Relaxed surfaces of RhIr2Pt4 (R-3m)

Miller indices refer to the conventional cell with roughly a = 2.7 Å, c = 47.7 Å. A slab's termination, or an adsorbate's site, needn't be the most stable one. Unless it was free, the lattice is the bulk crystal's, which may come from another functional.

A (0001) slab (2 Ir, 4 Pt and 1 Rh atoms), relaxed in RPBE:
7
Lattice="2.7796 0 0 -1.3898 2.4072 0 0 0 27.9937" pbc="T T F"
Pt 0 0 7.157
Pt 0 1.605 9.539
Ir 1.39 0.802 11.813
Rh 0 0 13.997
Ir 0 1.605 16.18
Pt 1.39 0.802 18.454
Pt 0 0 20.837

A (0001) slab with OH added as an adsorbate (1 H, 14 Ir, 1 O, 28 Pt and 7 Rh atoms), relaxed in RPBE with the first 28 atoms held:
51
Lattice="-1.3898 7.2215 0 -6.9489 2.4072 0 0 0 27.9937" pbc="T T F"
Pt 0 0 5.907
Pt -4.169 2.407 5.907
Pt -1.39 2.407 5.907
Pt -5.559 4.814 5.907
Pt -2.78 4.814 5.907
Pt -6.949 7.222 5.907
Pt -4.169 7.222 5.907
Pt -2.78 1.605 8.289
Pt -6.949 4.012 8.289
Pt -4.169 4.012 8.289
Pt -1.39 4.012 8.289
Pt -5.559 6.419 8.289
Pt -2.78 6.419 8.289
Pt -6.949 8.826 8.289
Ir -1.39 0.802 10.563
Ir -5.559 3.21 10.563
Ir -2.78 3.21 10.563
Ir -6.949 5.617 10.563
Ir -4.169 5.617 10.563
Ir -1.39 5.617 10.563
Ir -5.559 8.024 10.563
Rh 0 0 12.747
Rh -4.169 2.407 12.747
Rh -1.39 2.407 12.747
Rh -5.559 4.814 12.747
Rh -2.78 4.814 12.747
Rh -6.949 7.222 12.747
Rh -4.169 7.222 12.747
Ir -2.778 1.607 14.941
Ir -6.952 4.013 14.942
Ir -4.172 4.014 14.92
Ir -1.389 4.006 14.94
Ir -5.555 6.419 14.923
Ir -2.78 6.412 14.919
Ir -6.949 8.825 14.924
Pt -1.388 0.81 17.225
Pt -5.551 3.211 17.188
Pt -2.768 3.205 17.233
Pt -6.959 5.611 17.237
Pt -4.169 5.618 17.176
Pt -1.391 5.623 17.187
Pt -5.56 8.021 17.188
Pt -2.785 4.841 19.548
Pt -4.166 7.225 19.55
Pt -6.932 2.41 19.557
Pt -4.178 2.419 19.553
Pt -5.537 4.834 19.553
Pt -6.938 7.253 19.552
Pt -1.379 2.424 19.711
O -1.412 2.472 21.71
H -1.131 1.586 22.008

A (0001) slab with OH added as an adsorbate (1 H, 14 Ir, 1 O, 28 Pt and 7 Rh atoms), relaxed in RPBE with the first 28 atoms held:
51
Lattice="-1.3898 7.2215 0 -6.9489 2.4072 0 0 0 27.9937" pbc="T T F"
Pt 0 0 5.907
Pt -4.169 2.407 5.907
Pt -1.39 2.407 5.907
Pt -5.559 4.814 5.907
Pt -2.78 4.814 5.907
Pt -6.949 7.222 5.907
Pt -4.169 7.222 5.907
Pt -2.78 1.605 8.289
Pt -6.949 4.012 8.289
Pt -4.169 4.012 8.289
Pt -1.39 4.012 8.289
Pt -5.559 6.419 8.289
Pt -2.78 6.419 8.289
Pt -6.949 8.826 8.289
Ir -1.39 0.802 10.563
Ir -5.559 3.21 10.563
Ir -2.78 3.21 10.563
Ir -6.949 5.617 10.563
Ir -4.169 5.617 10.563
Ir -1.39 5.617 10.563
Ir -5.559 8.024 10.563
Rh 0 0 12.747
Rh -4.169 2.407 12.747
Rh -1.39 2.407 12.747
Rh -5.559 4.814 12.747
Rh -2.78 4.814 12.747
Rh -6.949 7.222 12.747
Rh -4.169 7.222 12.747
Ir -2.788 1.607 14.931
Ir -6.953 4.025 14.928
Ir -4.178 4.023 14.928
Ir -1.389 4.013 14.932
Ir -5.564 6.419 14.946
Ir -2.793 6.413 14.93
Ir -6.955 8.832 14.917
Pt -1.382 0.797 17.194
Pt -5.545 3.219 17.167
Pt -2.776 3.214 17.189
Pt -1.377 5.608 17.182
Pt -5.558 8.014 17.195
Pt -6.975 5.588 17.265
Pt -4.163 5.654 17.261
Pt -4.126 2.375 19.504
Pt -8.212 9.56 19.509
Pt -1.261 2.357 19.645
Pt -2.679 4.744 19.575
Pt -5.446 4.764 19.597
Pt -6.861 7.171 19.581
Pt -4.051 7.139 19.65
O -1.998 1.159 21.338
H -2.798 1.618 21.664

A (0001) slab with O2H added as an adsorbate (1 H, 14 Ir, 2 O, 28 Pt and 7 Rh atoms), relaxed in RPBE with the first 28 atoms held:
52
Lattice="-1.3898 7.2215 0 -6.9489 2.4072 0 0 0 27.9937" pbc="T T F"
Pt 0 0 5.907
Pt -4.169 2.407 5.907
Pt -1.39 2.407 5.907
Pt -5.559 4.814 5.907
Pt -2.78 4.814 5.907
Pt -6.949 7.222 5.907
Pt -4.169 7.222 5.907
Pt -2.78 1.605 8.289
Pt -6.949 4.012 8.289
Pt -4.169 4.012 8.289
Pt -1.39 4.012 8.289
Pt -5.559 6.419 8.289
Pt -2.78 6.419 8.289
Pt -6.949 8.826 8.289
Ir -1.39 0.802 10.563
Ir -5.559 3.21 10.563
Ir -2.78 3.21 10.563
Ir -6.949 5.617 10.563
Ir -4.169 5.617 10.563
Ir -1.39 5.617 10.563
Ir -5.559 8.024 10.563
Rh 0 0 12.747
Rh -4.169 2.407 12.747
Rh -1.39 2.407 12.747
Rh -5.559 4.814 12.747
Rh -2.78 4.814 12.747
Rh -6.949 7.222 12.747
Rh -4.169 7.222 12.747
Ir -2.779 1.6 14.942
Ir -6.945 4.014 14.919
Ir -4.172 4.008 14.921
Ir -1.391 4.013 14.925
Ir -5.556 6.421 14.94
Ir -2.784 6.421 14.94
Ir -6.955 8.83 14.918
Pt -1.401 0.794 17.232
Pt -5.561 3.208 17.178
Pt -2.783 3.213 17.187
Pt -6.952 5.61 17.187
Pt -4.17 5.627 17.234
Pt -1.385 5.616 17.188
Pt -5.553 8.019 17.228
Pt -6.939 2.404 19.554
Pt -4.175 2.412 19.551
Pt -1.383 2.419 19.554
Pt -5.563 4.796 19.552
Pt -2.769 4.797 19.551
Pt -6.957 7.215 19.552
Pt -4.163 7.214 19.727
O -4.32 7.196 21.749
O -3.064 7.258 22.428
H -1.56 1.003 22.559
